Relaxed structures: Fm-3m KF(100) on P-421m BaTe3(001)

9 cells of KF(100) on 2 of BaTe3(001), with [01-1] along [110]; the film is strained by +0.7% and +0.7% in the plane and +0.0% along its normal. The learned potential PET-MAD placed the film on the substrate, for up to three pairs of terminations. DFT then relaxed up to 6 Å on each side of the interface, with the rest of the substrate held and the rest of the film rigid, and the same atoms of each slab alone.

The interface (20 Ba, 63 F, 63 K and 60 Te atoms), relaxed in r2SCAN+rVV10:
206
Lattice="7.9709 7.9709 0 -7.9709 7.9709 0 0 0 56" pbc="T T F"
Te -1.604 2.402 7.497
Te 1.576 5.581 7.498
Te -1.604 10.373 7.497
Te 1.576 13.551 7.498
Te -0.013 3.99 9.148
Te -0.013 11.961 9.148
Ba -0.004 0.017 9.582
Ba -3.996 4.002 9.583
Ba 3.975 4.002 9.583
Ba -0.004 7.987 9.582
Te -3.98 7.982 10.353
Te 3.991 7.982 10.353
Te -2.316 6.306 11.844
Te 5.655 6.306 11.844
Te -5.657 9.646 11.846
Te 2.314 9.646 11.846
Te -1.648 2.346 11.889
Te 1.638 5.632 11.887
Te -1.648 10.317 11.889
Te 1.638 13.603 11.887
Te 0 3.985 13.512
Te 0 11.956 13.512
Ba 0 0 14.049
Ba -3.985 3.985 14.049
Ba 3.985 3.985 14.049
Ba 0 7.971 14.049
Te -3.985 7.971 14.587
Te 3.985 7.971 14.587
Te -2.385 6.37 16.247
Te 5.586 6.37 16.247
Te -5.586 9.572 16.247
Te 2.385 9.572 16.247
Te -1.601 2.385 16.279
Te 1.601 5.586 16.279
Te -1.601 10.356 16.279
Te 1.601 13.557 16.279
Te 0 3.985 17.938
Te 0 11.956 17.938
Ba 0 0 18.476
Ba -3.985 3.985 18.476
Ba 3.985 3.985 18.476
Ba 0 7.971 18.476
Te -3.985 7.971 19.013
Te 3.985 7.971 19.013
Te -1.601 2.385 20.705
Te 1.601 5.586 20.705
Te -2.385 6.37 20.673
Te 5.586 6.37 20.673
Te -5.586 9.572 20.673
Te 2.385 9.572 20.673
Te -1.601 10.356 20.705
Te 1.601 13.557 20.705
Te 0 3.985 22.365
Te 0 11.956 22.365
Ba 0 0 22.902
Ba -3.985 3.985 22.902
Ba 3.985 3.985 22.902
Ba 0 7.971 22.902
Te -3.985 7.971 23.439
Te 3.985 7.971 23.439
Te -2.366 6.354 25.066
Te 5.605 6.356 25.072
Te -5.599 9.59 25.068
Te 2.37 9.589 25.072
Te -1.648 2.336 25.183
Te 1.648 5.631 25.201
Te -1.648 10.308 25.18
Te 1.648 13.603 25.195
Te -0.004 3.978 26.697
Te -0.003 11.95 26.694
Ba -3.961 4.018 27.422
Ba -7.933 7.996 27.422
Ba -0.023 7.967 27.421
Ba -3.984 11.936 27.423
Te 3.996 7.978 27.768
Te -3.974 7.974 27.875
Te 5.594 6.381 29.381
Te 2.393 9.573 29.38
Te -2.375 6.38 29.514
Te -5.566 9.576 29.514
K -1.303 2.671 32.647
F 1.353 2.695 32.602
F -1.279 5.327 32.6
K 1.378 5.351 32.647
K 4.023 7.997 32.589
F 4.012 5.317 32.701
K -3.962 5.353 32.663
K -6.591 7.982 32.662
K -1.303 8.011 32.656
F 1.345 7.985 32.703
F 6.701 8.008 32.706
K -3.934 10.641 32.657
K 1.375 10.647 32.7
F -1.278 10.666 32.657
F 4.035 10.675 32.706
K -1.297 13.319 32.698
F 1.354 13.299 32.66
F -3.946 7.997 32.765
F -1.28 2.695 35.271
K 1.37 2.683 35.265
F -3.944 5.339 35.286
K -1.293 5.345 35.264
F 1.359 5.333 35.271
K 4.021 5.348 35.289
F -6.606 8.002 35.286
K -3.945 8.001 35.315
F -1.285 7.997 35.283
K 1.374 7.995 35.291
F 4.025 7.999 35.264
K 6.677 8.005 35.291
F -3.949 10.661 35.284
K -1.294 10.652 35.286
F 1.364 10.66 35.295
K 4.029 10.65 35.292
F -1.285 13.309 35.294
K 1.371 13.317 35.288
K -1.289 2.685 37.92
F 1.368 2.685 37.92
K -3.946 5.342 37.92
F -1.289 5.342 37.92
K 1.368 5.342 37.92
F 4.025 5.342 37.92
K -6.603 7.999 37.92
F -3.946 7.999 37.92
K -1.289 7.999 37.92
F 1.368 7.999 37.92
K 4.025 7.999 37.92
F 6.682 7.999 37.92
K -3.946 10.656 37.92
F -1.289 10.656 37.92
K 1.368 10.656 37.92
F 4.025 10.656 37.92
K -1.289 13.313 37.92
F 1.368 13.313 37.92
F -1.289 2.685 40.559
K 1.368 2.685 40.559
F -3.946 5.342 40.559
K -1.289 5.342 40.559
F 1.368 5.342 40.559
K 4.025 5.342 40.559
F -6.603 7.999 40.559
K -3.946 7.999 40.559
F -1.289 7.999 40.559
K 1.368 7.999 40.559
F 4.025 7.999 40.559
K 6.682 7.999 40.559
F -3.946 10.656 40.559
K -1.289 10.656 40.559
F 1.368 10.656 40.559
K 4.025 10.656 40.559
F -1.289 13.313 40.559
K 1.368 13.313 40.559
K -1.289 2.685 43.197
F 1.368 2.685 43.197
K -3.946 5.342 43.197
F -1.289 5.342 43.197
K 1.368 5.342 43.197
F 4.025 5.342 43.197
K -6.603 7.999 43.197
F -3.946 7.999 43.197
K -1.289 7.999 43.197
F 1.368 7.999 43.197
K 4.025 7.999 43.197
F 6.682 7.999 43.197
K -3.946 10.656 43.197
F -1.289 10.656 43.197
K 1.368 10.656 43.197
F 4.025 10.656 43.197
K -1.289 13.313 43.197
F 1.368 13.313 43.197
F -1.288 2.688 45.849
K 1.378 2.692 45.837
F -3.945 5.345 45.849
K -1.279 5.349 45.837
F 1.369 5.345 45.849
K 4.035 5.349 45.837
F -6.602 8.002 45.849
K -3.936 8.006 45.837
F -1.288 8.002 45.849
K 1.378 8.006 45.837
F 4.026 8.002 45.849
K 6.692 8.006 45.837
F -3.945 10.659 45.849
K -1.279 10.663 45.837
F 1.369 10.659 45.849
K 4.035 10.663 45.837
F -1.288 13.316 45.849
K 1.378 13.32 45.837
K -1.289 2.685 48.477
F 1.366 2.683 48.456
K -3.946 5.342 48.477
F -1.291 5.34 48.456
K 1.368 5.342 48.477
F 4.023 5.34 48.456
K -6.603 7.999 48.477
F -3.947 7.997 48.456
K -1.289 7.999 48.477
F 1.366 7.997 48.456
K 4.025 7.999 48.477
F 6.68 7.997 48.456
K -3.946 10.655 48.477
F -1.291 10.654 48.456
K 1.368 10.655 48.477
F 4.023 10.654 48.456
K -1.289 13.312 48.477
F 1.366 13.311 48.456

The strained slab of Fm-3m KF(100) alone (63 F and 63 K atoms), relaxed in r2SCAN+rVV10:
126
Lattice="7.9709 7.9709 0 -7.9709 7.9709 0 0 0 30.24" pbc="T T F"
K -1.287 2.687 7.201
F 1.369 2.687 7.219
K -3.944 5.344 7.201
F -1.287 5.343 7.219
K 1.37 5.344 7.201
F 4.027 5.343 7.219
K -6.601 8.001 7.201
F -3.944 8.001 7.219
K -1.287 8.001 7.201
F 1.369 8.001 7.219
K 4.027 8.001 7.201
F 6.683 8.001 7.219
K -3.944 10.658 7.201
F -1.287 10.657 7.219
K 1.37 10.658 7.201
F 4.027 10.657 7.219
K -1.287 13.315 7.201
F 1.369 13.314 7.219
F -1.288 2.687 9.836
K 1.37 2.687 9.845
F -3.945 5.344 9.836
K -1.287 5.344 9.845
F 1.369 5.344 9.836
K 4.027 5.344 9.845
F -6.601 8.001 9.836
K -3.944 8.001 9.845
F -1.288 8.001 9.836
K 1.37 8.001 9.845
F 4.026 8.001 9.836
K 6.684 8.001 9.845
F -3.945 10.658 9.836
K -1.287 10.658 9.845
F 1.369 10.658 9.836
K 4.027 10.658 9.845
F -1.288 13.315 9.836
K 1.37 13.315 9.845
K -1.286 2.687 12.482
F 1.371 2.687 12.482
K -3.943 5.344 12.482
F -1.286 5.344 12.482
K 1.371 5.344 12.482
F 4.028 5.344 12.482
K -6.6 8.001 12.482
F -3.943 8.001 12.482
K -1.286 8.001 12.482
F 1.371 8.001 12.482
K 4.028 8.001 12.482
F 6.684 8.001 12.482
K -3.943 10.658 12.482
F -1.286 10.658 12.482
K 1.371 10.658 12.482
F 4.028 10.658 12.482
K -1.286 13.315 12.482
F 1.371 13.315 12.482
F -1.286 2.687 15.12
K 1.371 2.687 15.12
F -3.943 5.344 15.12
K -1.286 5.344 15.12
F 1.371 5.344 15.12
K 4.028 5.344 15.12
F -6.6 8.001 15.12
K -3.943 8.001 15.12
F -1.286 8.001 15.12
K 1.371 8.001 15.12
F 4.028 8.001 15.12
K 6.684 8.001 15.12
F -3.943 10.658 15.12
K -1.286 10.658 15.12
F 1.371 10.658 15.12
K 4.028 10.658 15.12
F -1.286 13.315 15.12
K 1.371 13.315 15.12
K -1.286 2.687 17.758
F 1.371 2.687 17.758
K -3.943 5.344 17.758
F -1.286 5.344 17.758
K 1.371 5.344 17.758
F 4.028 5.344 17.758
K -6.6 8.001 17.758
F -3.943 8.001 17.758
K -1.286 8.001 17.758
F 1.371 8.001 17.758
K 4.028 8.001 17.758
F 6.684 8.001 17.758
K -3.943 10.658 17.758
F -1.286 10.658 17.758
K 1.371 10.658 17.758
F 4.028 10.658 17.758
K -1.286 13.315 17.758
F 1.371 13.315 17.758
F -1.286 2.69 20.41
K 1.38 2.694 20.398
F -3.943 5.347 20.41
F 1.371 5.347 20.41
K -1.277 5.351 20.398
K 4.037 5.351 20.398
F -6.6 8.004 20.41
K -3.934 8.008 20.398
F -1.286 8.004 20.41
K 1.38 8.008 20.398
F 4.028 8.004 20.41
K 6.694 8.008 20.398
F -3.943 10.661 20.41
K -1.277 10.665 20.398
F 1.371 10.661 20.41
K 4.037 10.665 20.398
F -1.286 13.318 20.41
K 1.38 13.322 20.398
K -1.287 2.686 23.039
F 1.369 2.685 23.017
K -3.944 5.343 23.039
F -1.288 5.342 23.017
K 1.37 5.343 23.039
F 4.026 5.342 23.017
K -6.601 8 23.039
F -3.945 7.999 23.017
K -1.287 8 23.039
F 1.369 7.999 23.017
K 4.027 8 23.039
F 6.682 7.999 23.017
K -3.944 10.657 23.039
F -1.288 10.656 23.017
K 1.37 10.657 23.039
F 4.025 10.656 23.017
K -1.287 13.314 23.039
F 1.369 13.313 23.017
